Relaxed surfaces of MnFe5 (P63mc)

Miller indices refer to the conventional cell with roughly a = 4.7 Å, c = 7.7 Å. A slab's termination, or an adsorbate's site, needn't be the most stable one. Unless it was free, the lattice is the bulk crystal's, which may come from another functional.

A (10-10) slab (30 Fe and 6 Mn atoms, net moment 103.4 μB), relaxed in r2SCAN:
36
Lattice="4.7502 0 0 0 7.6394 0 0 0 25.3064" pbc="T T F"
Fe 2.375 5.769 7.039
Mn 0 4.341 7.324
Fe 0 7.142 7.476
Fe 1.133 1.881 7.712
Fe 3.618 1.881 7.712
Fe 2.375 0.001 8.509
Fe 2.375 3.811 8.472
Fe 1.177 5.716 9.259
Fe 3.573 5.716 9.259
Mn 0 0.499 9.918
Fe 2.375 1.924 9.881
Fe 0 3.345 9.891
Mn 2.375 4.3 11.279
Fe 0 5.731 11.279
Fe 2.375 7.161 11.287
Fe 1.212 1.903 11.927
Fe 3.538 1.903 11.927
Fe 0 3.818 12.648
Fe 0 7.638 12.659
Fe 1.212 5.722 13.379
Fe 3.538 5.722 13.379
Mn 2.375 0.48 14.028
Fe 0 1.911 14.028
Fe 2.375 3.341 14.019
Mn 0 4.318 15.388
Fe 2.375 5.743 15.426
Fe 0 7.165 15.416
Fe 1.177 1.897 16.047
Fe 3.573 1.897 16.047
Fe 2.375 3.82 16.797
Fe 2.375 7.631 16.834
Fe 1.133 5.701 17.594
Fe 3.618 5.701 17.594
Fe 0 3.322 17.83
Mn 0 0.521 17.982
Fe 2.375 1.949 18.268

A (11-20) slab (50 Fe and 10 Mn atoms, net moment 171.7 μB), relaxed in r2SCAN:
60
Lattice="7.6394 0 0 0 8.2276 0 0 0 26.2042" pbc="T T F"
Fe 5.803 0.928 7.166
Fe 1.983 7.3 7.166
Fe 1.818 1.454 8.138
Fe 5.637 6.774 8.138
Fe 3.813 0.06 8.34
Fe 7.632 8.167 8.34
Mn 4.327 2.742 8.453
Mn 0.507 5.486 8.453
Fe 7.12 2.661 8.602
Fe 3.301 5.566 8.602
Fe 1.91 3.396 9.447
Fe 5.73 4.831 9.447
Fe 5.737 0.655 9.546
Fe 1.917 7.572 9.546
Mn 0.493 1.365 10.731
Fe 3.354 1.382 10.715
Fe 0.002 4.107 10.699
Fe 3.822 4.121 10.699
Fe 7.173 6.845 10.715
Mn 4.313 6.862 10.731
Fe 5.726 2.697 10.763
Fe 1.907 5.531 10.763
Fe 5.725 0.676 11.895
Fe 1.911 3.41 11.927
Fe 5.73 4.817 11.927
Fe 1.906 7.551 11.895
Fe 0 0.001 13.102
Fe 1.91 1.408 13.102
Mn 4.304 2.748 13.102
Fe 7.165 2.748 13.102
Mn 0.484 5.48 13.102
Fe 3.346 5.48 13.102
Fe 5.729 6.819 13.102
Fe 3.82 8.226 13.102
Fe 5.725 0.676 14.309
Fe 1.911 3.41 14.277
Fe 5.73 4.817 14.277
Fe 1.906 7.551 14.309
Fe 5.726 2.697 15.441
Fe 1.907 5.531 15.441
Mn 0.493 1.365 15.474
Fe 3.354 1.382 15.489
Fe 0.002 4.107 15.505
Fe 3.822 4.121 15.505
Fe 7.173 6.845 15.489
Mn 4.313 6.862 15.474
Fe 5.737 0.655 16.658
Fe 1.917 7.572 16.658
Fe 1.91 3.396 16.757
Fe 5.73 4.831 16.757
Fe 7.12 2.661 17.602
Fe 3.301 5.566 17.602
Mn 4.327 2.742 17.751
Mn 0.507 5.486 17.751
Fe 3.813 0.06 17.865
Fe 7.632 8.167 17.865
Fe 1.818 1.454 18.066
Fe 5.637 6.774 18.066
Fe 5.803 0.928 19.038
Fe 1.983 7.3 19.038

A (10-12) slab (40 Fe and 8 Mn atoms, net moment 138.5 μB), relaxed in r2SCAN with the first 20 atoms held:
48
Lattice="4.7502 0 0 0 11.2273 0 0 0 25.0322" pbc="T T F"
Fe 1.163 3.992 10.415
Fe 3.587 3.992 10.415
Mn 0 1.51 10.786
Fe 2.375 11.081 11.017
Fe 1.212 8.58 11.367
Fe 3.538 8.58 11.367
Mn 0 6.119 11.719
Fe 2.375 2.454 11.844
Fe 2.375 4.782 12.294
Fe 0 10.395 12.294
Fe 2.375 7.104 12.738
Fe 0 3.457 12.883
Fe 1.212 0.977 13.214
Fe 3.538 0.977 13.214
Mn 2.375 9.723 13.585
Fe 0 8.066 13.816
Fe 1.163 5.566 14.167
Fe 3.587 5.566 14.167
Mn 2.375 3.104 14.518
Fe 0 10.667 14.643
Fe 2.375 2.027 7.135
Fe 1.247 6.996 7.612
Fe 3.504 6.996 7.612
Fe 0 9.463 7.608
Mn 2.375 4.526 8.067
Fe 1.185 0.326 8.428
Fe 3.565 0.326 8.428
Fe 0 2.802 8.396
Fe 0 5.405 8.915
Mn 2.375 9.11 8.98
Fe 2.375 2.132 9.441
Fe 0 7.741 9.471
Fe 0 10.152 9.934
Fe 2.375 6.466 10.054
Fe 0 1.821 15.096
Fe 2.375 7.434 15.145
Fe 2.375 0.554 15.607
Fe 0 4.137 15.623
Fe 1.191 9.259 16.206
Fe 3.559 9.259 16.206
Mn 0 6.775 16.257
Fe 2.375 5.04 16.485
Fe 1.209 2.571 17.036
Fe 3.541 2.571 17.036
Mn 0 0.204 17.121
Fe 2.375 7.408 17.482
Fe 2.375 10.741 17.759
Fe 0 4.727 17.858

A (21-30) slab (70 Fe and 14 Mn atoms, net moment 245 μB), relaxed in r2SCAN:
84
Lattice="7.6394 0 0 0 12.5678 0 0 0 25.1641" pbc="T T F"
Fe 5.749 5.12 7.303
Fe 5.417 11.31 7.451
Fe 4.284 0.966 7.671
Fe 1.978 3.033 7.733
Mn 0.405 9.982 7.811
Fe 6.694 0.661 7.987
Fe 3.281 9.892 8.022
Fe 1.808 5.819 8.143
Mn 4.272 7.155 8.29
Fe 7.107 7.105 8.403
Fe 1.937 12.425 8.401
Fe 5.652 2.944 8.649
Fe 0.002 4.359 8.623
Fe 3.774 4.451 8.618
Fe 5.695 9.442 8.849
Fe 1.85 7.984 9.11
Mn 0.528 1.883 9.508
Fe 3.222 1.854 9.537
Fe 5.724 5.313 9.677
Fe 7.173 11.611 9.816
Mn 4.247 11.662 9.787
Fe 1.849 10.406 9.917
Fe 1.899 4.062 10.008
Fe 3.77 8.949 10.239
Fe 7.604 8.955 10.203
Fe 5.693 1.275 10.293
Fe 5.697 7.572 10.511
Mn 0.467 6.262 10.758
Fe 3.327 6.274 10.761
Fe 1.871 12.55 10.785
Mn 4.29 3.583 11.257
Fe 7.166 3.605 11.297
Fe 5.695 9.861 11.308
Fe 1.852 8.518 11.549
Fe 1.891 2.312 11.67
Fe 3.799 0.88 11.818
Fe 7.601 0.887 11.827
Fe 5.692 5.813 11.989
Fe 5.702 12.068 12.037
Fe 1.877 4.505 12.346
Mn 0.451 10.763 12.328
Fe 3.313 10.764 12.328
Fe 5.697 1.779 12.818
Mn 4.271 8.089 12.836
Fe 7.133 8.087 12.836
Fe 1.882 6.784 13.127
Fe 1.873 0.47 13.175
Fe 3.781 5.397 13.337
Fe 7.619 5.404 13.346
Fe 5.711 3.972 13.494
Fe 5.671 10.334 13.615
Mn 0.47 2.701 13.907
Fe 3.347 2.679 13.867
Fe 1.876 8.99 13.856
Mn 4.287 0.022 14.406
Fe 7.147 0.01 14.403
Fe 5.691 6.302 14.379
Fe 1.877 11.28 14.653
Fe 1.873 5.009 14.871
Fe 7.589 9.903 14.925
Fe 3.784 9.896 14.961
Fe 5.718 2.222 15.156
Fe 5.669 8.446 15.247
Fe 3.353 7.241 15.348
Mn 0.427 7.19 15.377
Fe 1.904 0.971 15.487
Fe 7.042 4.43 15.627
Mn 4.347 4.4 15.656
Fe 5.669 10.868 16.055
Fe 1.875 9.409 16.315
Fe 7.594 1.833 16.546
Fe 3.822 1.925 16.541
Fe 1.832 3.34 16.515
Fe 5.757 6.426 16.763
Fe 3.287 11.746 16.761
Mn 0.452 11.697 16.874
Fe 5.628 0.465 17.021
Fe 7.101 8.96 17.142
Fe 2.875 5.623 17.177
Fe 5.798 3.251 17.431
Mn 4.224 8.869 17.353
Fe 0.464 5.318 17.493
Fe 1.597 7.542 17.713
Fe 1.93 1.164 17.861

A (10-11) slab (30 Fe and 6 Mn atoms, net moment 104.3 μB), relaxed in r2SCAN with the first 15 atoms held:
36
Lattice="4.7502 0 0 2.3751 8.6766 0 0 0 24.8546" pbc="T T F"
Fe 3.538 4.708 10.471
Fe 5.962 4.708 10.471
Fe 4.75 6.725 10.762
Fe 1.163 0.058 11.049
Fe 3.587 0.058 11.049
Mn 4.75 2.492 11.597
Fe 2.375 3.753 12.244
Mn 2.375 6.505 12.201
Fe 2.375 1.412 12.573
Fe 4.75 7.74 12.898
Fe 4.75 5.011 12.954
Fe 4.75 0.348 13.558
Fe 1.163 2.758 14.093
Fe 3.587 2.758 14.093
Fe 2.375 4.775 14.384
Fe 1.218 1.893 7.409
Fe 3.532 1.893 7.409
Fe 2.375 8.262 7.364
Mn 2.375 4.39 8.092
Fe 4.75 5.821 8.536
Mn 4.75 8.473 8.687
Fe 4.75 3.365 8.892
Fe 4.75 0.981 9.242
Fe 2.375 6.924 9.46
Fe 2.375 2.289 9.929
Fe 3.575 6.807 14.691
Fe 5.925 6.807 14.691
Mn 2.375 0.588 15.183
Mn 4.75 4.607 15.713
Fe 4.75 1.929 15.988
Fe 2.375 8.206 16.225
Fe 2.375 2.986 16.335
Fe 2.375 5.787 16.669
Fe 4.75 7.282 16.895
Fe 1.261 0.879 17.703
Fe 3.49 0.879 17.703

A (11-22) slab (60 Fe and 12 Mn atoms, net moment 207.8 μB), relaxed in r2SCAN with the first 24 atoms held:
72
Lattice="8.2276 0 0 0 8.9958 0 0 0 25.6192" pbc="T T F"
Fe 1.371 2.325 11.174
Fe 2.743 6.823 11.174
Fe 3.414 0.459 11.44
Fe 7.528 0.484 11.399
Fe 4.114 2.724 11.422
Fe 0.7 4.957 11.44
Fe 4.813 4.982 11.399
Fe 0 7.222 11.422
Mn 6.856 3.139 11.68
Mn 5.485 7.637 11.68
Fe 2.714 4.342 12.428
Fe 1.399 8.84 12.428
Fe 5.485 1.071 13.191
Fe 6.856 5.569 13.191
Fe 0 1.47 13.439
Fe 0.7 3.728 13.416
Fe 4.114 5.968 13.439
Fe 3.414 8.226 13.416
Fe 4.813 3.702 13.457
Fe 7.528 8.2 13.457
Mn 2.743 1.885 13.697
Mn 1.371 6.383 13.697
Fe 6.828 3.088 14.445
Fe 5.513 7.586 14.445
Fe 8.149 0.602 7.332
Fe 3.433 2.906 7.3
Fe 4.192 5.1 7.332
Fe 0.681 7.404 7.3
Fe 2.637 0.244 7.422
Fe 7.337 3.054 7.357
Fe 1.477 4.742 7.422
Fe 5.004 7.552 7.357
Mn 5.45 1.136 7.851
Mn 6.891 5.634 7.851
Fe 1.361 2.307 8.274
Fe 2.753 6.805 8.274
Fe 5.477 3.565 9.194
Fe 6.865 8.063 9.194
Fe 7.5 1.676 9.362
Fe 3.375 1.756 9.367
Fe 0.009 3.949 9.374
Fe 4.841 6.174 9.362
Fe 0.739 6.254 9.367
Fe 4.105 8.447 9.374
Mn 2.768 4.376 9.673
Mn 1.346 8.874 9.673
Fe 5.502 1.089 10.458
Fe 6.84 5.587 10.458
Fe 2.758 4.327 15.223
Fe 1.356 8.825 15.223
Fe 4.118 0.23 15.47
Fe 0.681 2.426 15.497
Fe 4.802 2.512 15.474
Fe 8.223 4.727 15.47
Fe 3.432 6.924 15.497
Fe 7.54 7.01 15.474
Mn 6.846 0.647 15.732
Mn 5.495 5.145 15.732
Fe 2.698 1.863 16.467
Fe 1.416 6.361 16.467
Fe 6.783 3.082 17.106
Fe 5.559 7.58 17.106
Fe 4.816 1.174 17.514
Fe 4.111 3.552 17.509
Fe 7.526 5.672 17.514
Fe 0.003 8.05 17.509
Fe 0.623 1.332 17.57
Mn 1.378 3.928 17.594
Fe 3.491 5.83 17.57
Mn 2.736 8.426 17.594
Fe 6.788 0.641 18.488
Fe 5.553 5.139 18.488

A (20-21) slab (60 Fe and 12 Mn atoms, net moment 206.9 μB), relaxed in r2SCAN with the first 29 atoms held:
72
Lattice="4.7502 0 0 2.3751 15.8229 0 0 0 25.8659" pbc="T T F"
Fe 4.75 3.752 10.71
Fe 4.75 9.184 10.781
Fe 3.587 11.653 10.75
Fe 5.913 11.653 10.75
Fe 2.375 5.14 11.112
Fe 4.75 1.548 11.565
Mn 4.75 13.798 12.024
Fe 1.212 7.259 12.378
Fe 3.538 7.259 12.378
Mn 2.375 9.753 12.355
Fe 2.375 15.159 12.419
Fe 4.75 5.237 12.559
Fe 1.212 3.206 12.737
Fe 3.538 3.206 12.737
Fe 4.75 11.129 12.696
Fe 2.375 0.738 12.767
Fe 2.375 12.516 13.098
Fe 4.75 8.925 13.552
Mn 2.375 5.352 14.01
Mn 4.75 1.307 14.341
Fe 4.75 6.713 14.405
Fe 3.538 14.635 14.365
Fe 5.962 14.635 14.365
Fe 4.75 12.613 14.545
Fe 2.375 2.683 14.682
Fe 3.538 10.583 14.723
Fe 5.962 10.583 14.723
Fe 2.375 8.115 14.754
Fe 4.75 4.07 15.085
Fe 4.75 6.119 7.509
Fe 2.375 2.456 7.648
Mn 2.375 14.865 8.206
Fe 2.375 0.276 8.344
Fe 3.619 8.315 8.342
Fe 5.881 8.315 8.342
Mn 4.75 10.833 8.526
Fe 2.375 6.249 8.563
Fe 2.375 12.227 8.627
Fe 1.178 4.208 8.736
Fe 3.572 4.208 8.736
Fe 4.75 1.787 8.932
Fe 4.75 13.576 9.343
Fe 2.375 9.99 9.557
Mn 4.75 6.406 10.061
Mn 2.375 2.363 10.36
Fe 2.375 7.779 10.405
Fe 3.595 15.72 10.373
Fe 5.905 15.72 10.373
Fe 2.375 13.679 10.548
Fe 2.375 0.49 15.501
Mn 2.375 12.728 16.014
Mn 4.75 8.735 16.305
Fe 1.174 6.204 16.353
Fe 3.576 6.204 16.353
Fe 4.75 14.044 16.408
Fe 2.375 4.171 16.568
Fe 2.375 15.444 16.619
Fe 2.375 10.138 16.726
Fe 1.152 2.104 16.79
Fe 3.598 2.104 16.79
Fe 4.75 11.48 17.097
Fe 2.375 7.892 17.552
Mn 4.75 4.312 17.838
Mn 2.375 0.227 18.086
Fe 4.75 7.183 18.426
Fe 3.525 13.794 18.375
Fe 5.975 13.794 18.375
Fe 2.375 5.695 18.481
Fe 2.375 11.672 18.531
Fe 4.75 0.907 18.618
Fe 3.606 9.528 18.73
Fe 5.894 9.528 18.73

A (10-13) slab (50 Fe and 10 Mn atoms, net moment 174.3 μB), relaxed in r2SCAN with the first 24 atoms held:
60
Lattice="4.7502 0 0 2.3751 14.5145 0 0 0 24.5213" pbc="T T F"
Fe 2.375 11.721 10.495
Fe 2.375 0.522 10.694
Fe 4.75 3.833 10.886
Mn 2.375 7.454 11.47
Fe 3.587 9.937 11.6
Fe 5.913 9.937 11.6
Fe 4.75 12.458 11.738
Fe 4.75 6.031 11.777
Mn 2.375 14.128 11.831
Fe 1.163 2.12 11.946
Fe 3.587 2.12 11.946
Fe 2.375 4.618 12.099
Fe 4.75 8.224 12.66
Fe 2.375 11.539 12.859
Fe 2.375 0.336 13.051
Mn 4.75 3.956 13.636
Fe 1.212 6.439 13.765
Fe 3.538 6.439 13.765
Fe 2.375 2.533 13.942
Fe 2.375 8.96 13.903
Mn 4.75 10.63 13.996
Fe 3.587 13.137 14.111
Fe 5.913 13.137 14.111
Fe 4.75 1.12 14.264
Fe 1.197 2.455 7.185
Fe 3.554 2.455 7.185
Mn 2.375 14.447 7.262
Fe 4.75 12.695 7.389
Fe 3.563 9.305 7.534
Fe 5.937 9.305 7.534
Mn 4.75 6.597 7.587
Fe 2.375 4.852 7.689
Fe 2.375 11.53 8.054
Fe 2.375 0.681 8.268
Fe 4.75 3.987 8.483
Fe 2.375 7.348 8.507
Mn 4.75 10.916 9.36
Fe 3.551 13.41 9.379
Fe 5.949 13.41 9.379
Fe 4.75 1.458 9.546
Fe 2.375 9.482 9.574
Mn 2.375 3.084 9.662
Fe 1.211 5.654 9.762
Fe 3.539 5.654 9.762
Fe 4.75 8.143 9.891
Fe 2.375 4.739 14.862
Fe 4.75 8.085 15.09
Fe 2.375 11.231 15.187
Mn 2.375 0.456 15.741
Fe 4.75 5.465 15.899
Fe 1.172 2.971 15.981
Fe 3.578 2.971 15.981
Mn 2.375 7.227 16.046
Fe 4.75 12.077 16.144
Fe 2.375 13.418 16.245
Fe 3.588 9.651 16.488
Fe 5.912 9.651 16.488
Fe 4.75 1.135 16.909
Fe 2.375 4.891 17.176
Fe 4.75 7.496 17.349

A (11-21) slab (50 Fe and 10 Mn atoms, net moment 173.3 μB), relaxed in r2SCAN with the first 24 atoms held:
60
Lattice="8.2276 0 0 4.1138 8.0001 0 0 0 25.2145" pbc="T T F"
Fe 9.599 6.14 10.542
Fe 4.114 6.589 10.681
Mn 6.856 7.055 10.827
Fe 6.828 0.408 11.247
Fe 7.528 4.416 11.224
Fe 3.414 4.401 11.27
Fe 2.743 1.788 11.676
Fe 8.228 2.236 11.815
Mn 5.485 2.703 11.961
Fe 0.7 0.049 12.405
Fe 4.813 0.063 12.358
Fe 9.627 4.056 12.381
Fe 5.485 5.435 12.81
Fe 8.228 5.884 12.949
Mn 10.97 6.35 13.095
Fe 3.414 3.711 13.492
Fe 7.528 3.696 13.539
Fe 6.828 7.703 13.515
Fe 6.856 1.083 13.944
Fe 4.114 1.531 14.083
Mn 1.371 1.998 14.229
Fe 5.513 3.351 14.649
Fe 4.813 7.358 14.626
Fe 8.927 7.344 14.673
Fe 8.199 3.527 7.388
Fe 2.589 3.112 7.475
Mn 5.478 4.182 7.625
Fe 9.712 5.362 7.658
Fe 8.888 1.347 7.762
Fe 5.065 1.513 7.798
Fe 8.238 7.258 8.199
Fe 5.504 6.802 8.557
Mn 10.96 7.696 8.66
Fe 2.72 1.039 8.924
Fe 3.4 5.156 8.909
Fe 7.588 5.156 8.979
Fe 6.885 2.494 9.433
Fe 4.099 2.915 9.482
Mn 9.587 3.404 9.733
Fe 4.829 0.688 10.053
Fe 0.696 0.783 10.052
Fe 5.521 4.765 10.139
Fe 9.594 4.734 15.102
Fe 4.109 5.177 15.229
Mn 6.865 5.668 15.359
Fe 7.571 3.015 15.779
Fe 10.915 6.977 15.814
Fe 3.389 2.935 15.853
Fe 2.743 0.361 16.161
Mn 5.536 1.338 16.324
Fe 8.205 0.842 16.401
Fe 4.839 6.622 16.972
Fe 8.829 6.911 17.033
Fe 1.417 2.591 17.115
Fe 5.528 4.062 17.105
Fe 8.285 4.574 17.409
Mn 2.789 4.836 17.54
Fe 3.771 2.157 17.983
Fe 7.223 2.449 18.074
Fe 6.795 6.263 18.057

A (11-23) slab (60 Fe and 12 Mn atoms, net moment 209.7 μB), relaxed in r2SCAN with the first 28 atoms held:
72
Lattice="8.2276 0 0 4.1138 10.4465 0 0 0 24.3809" pbc="T T F"
Fe 5.513 2.566 10.177
Fe 4.813 7.773 10.195
Fe 6.856 9.656 10.293
Fe 4.114 9.999 10.614
Mn 9.599 10.356 10.947
Fe 7.528 1.773 11.027
Fe 6.828 6.979 11.045
Fe 3.414 1.739 11.063
Fe 9.599 3.622 11.162
Fe 4.114 3.966 11.482
Mn 6.856 4.323 11.816
Fe 1.399 0.946 11.914
Fe 4.813 6.186 11.896
Fe 8.927 6.153 11.931
Fe 10.97 8.036 12.03
Fe 8.228 8.379 12.351
Mn 5.485 8.736 12.684
Fe 7.528 0.119 12.8
Fe 3.414 0.153 12.764
Fe 2.714 5.359 12.782
Fe 5.485 2.002 12.899
Fe 8.228 2.346 13.219
Mn 2.743 2.703 13.552
Fe 8.927 4.566 13.633
Fe 4.813 4.533 13.668
Fe 9.627 9.773 13.65
Fe 6.856 6.416 13.767
Fe 4.114 6.759 14.087
Fe 8.243 1.934 7.278
Fe 7.34 5.064 7.546
Mn 5.513 3.004 7.639
Fe 3.523 5.038 7.56
Fe 6.758 10.26 7.563
Fe 4.155 7.186 7.937
Fe 9.683 6.707 7.955
Fe 9.619 4.153 8.243
Fe 8.933 9.357 8.251
Mn 6.836 7.641 8.443
Fe 4.69 9.619 8.351
Fe 6.759 0.768 8.802
Fe 4.112 1.073 8.882
Fe 7.586 3.265 9.157
Mn 1.425 1.481 9.347
Fe 3.401 3.42 9.266
Fe 10.943 8.569 9.293
Fe 5.461 5.237 9.424
Fe 8.218 5.546 9.676
Mn 2.761 5.92 10.086
Fe 8.917 7.828 10.122
Mn 9.583 7.088 14.41
Fe 6.835 3.752 14.505
Fe 11.641 8.99 14.539
Fe 1.351 0.391 14.648
Fe 7.5 8.919 14.556
Fe 4.115 0.766 15.03
Mn 6.876 1.084 15.198
Fe 9.013 2.854 15.409
Fe 2.706 4.841 15.379
Fe 4.787 3.003 15.499
Fe 5.468 8.222 15.467
Fe 8.23 5.149 15.869
Mn 5.517 5.517 16.051
Fe 9.576 9.109 16.124
Fe 3.368 7.257 16.263
Fe 7.56 7.39 16.358
Fe 2.817 2.206 16.523
Fe 11.997 9.599 16.836
Fe 6.876 3.139 16.858
Mn 6.832 10.019 16.905
Fe 5.156 1.059 17.122
Fe 0.565 1.301 17.076
Fe 9.63 6.552 17.139

A (20-23) slab (70 Fe and 14 Mn atoms, net moment 243 μB), relaxed in r2SCAN with the first 32 atoms held:
84
Lattice="4.7502 0 0 2.3751 19.6405 0 0 0 25.2829" pbc="T T F"
Fe 4.75 3.853 10.607
Fe 3.587 16.392 11.022
Fe 5.913 16.392 11.022
Fe 4.75 6.545 11.055
Fe 4.75 8.913 11.169
Fe 1.163 1.428 11.31
Fe 3.587 1.428 11.31
Fe 4.75 11.275 11.278
Mn 4.75 13.988 11.742
Fe 2.375 7.686 11.94
Fe 2.375 3.357 11.969
Mn 4.75 18.683 12.009
Fe 2.375 12.381 12.207
Fe 1.163 5.279 12.622
Fe 3.587 5.279 12.622
Fe 2.375 15.073 12.655
Fe 2.375 17.441 12.769
Fe 4.75 0.162 12.878
Fe 1.212 9.956 12.91
Fe 3.538 9.956 12.91
Mn 4.75 2.876 13.343
Fe 4.75 16.214 13.54
Mn 4.75 7.57 13.609
Fe 4.75 11.885 13.569
Fe 2.375 1.268 13.807
Fe 3.538 13.807 14.222
Fe 5.962 13.807 14.222
Fe 2.375 3.96 14.255
Fe 2.375 6.328 14.369
Fe 2.375 8.69 14.478
Fe 3.587 18.484 14.511
Fe 5.913 18.484 14.511
Fe 4.75 16.562 7.296
Mn 4.75 12.835 7.38
Fe 2.375 1.588 7.452
Fe 2.375 6.269 7.747
Fe 2.375 9.162 7.747
Fe 3.567 18.917 7.695
Fe 5.934 18.917 7.695
Fe 2.375 11.469 7.921
Fe 1.213 3.932 7.954
Fe 3.537 3.932 7.954
Fe 2.375 14.049 7.996
Mn 2.375 16.618 8.647
Fe 4.75 5.813 8.746
Mn 4.75 1.557 8.88
Fe 4.75 10.294 8.865
Fe 4.75 14.919 9.131
Fe 1.218 7.868 9.37
Fe 3.532 7.868 9.37
Fe 4.75 17.606 9.381
Fe 2.375 0.334 9.55
Fe 2.375 2.771 9.658
Fe 3.575 12.537 9.661
Fe 5.926 12.537 9.661
Mn 2.375 5.435 10.165
Fe 2.375 18.793 10.337
Mn 2.375 10.154 10.381
Fe 2.375 14.465 10.353
Mn 2.375 11.421 14.949
Fe 4.75 0.794 15.196
Fe 4.75 5.112 15.183
Mn 2.375 16.102 15.208
Fe 4.75 9.835 15.38
Fe 1.201 2.716 15.906
Fe 3.55 2.716 15.906
Fe 4.75 12.459 15.868
Fe 4.75 14.902 15.993
Fe 1.165 7.406 16.136
Fe 3.585 7.406 16.136
Fe 4.75 17.276 16.217
Mn 2.375 0.282 16.435
Fe 2.375 13.69 16.553
Mn 2.375 5.018 16.752
Fe 2.375 9.461 16.778
Fe 2.375 18.266 16.773
Fe 4.75 1.179 17.485
Fe 3.547 11.406 17.536
Fe 5.953 11.406 17.536
Fe 4.75 3.838 17.604
Fe 4.75 6.116 17.714
Fe 3.49 15.912 17.715
Fe 6.01 15.912 17.715
Mn 4.75 9.016 17.943
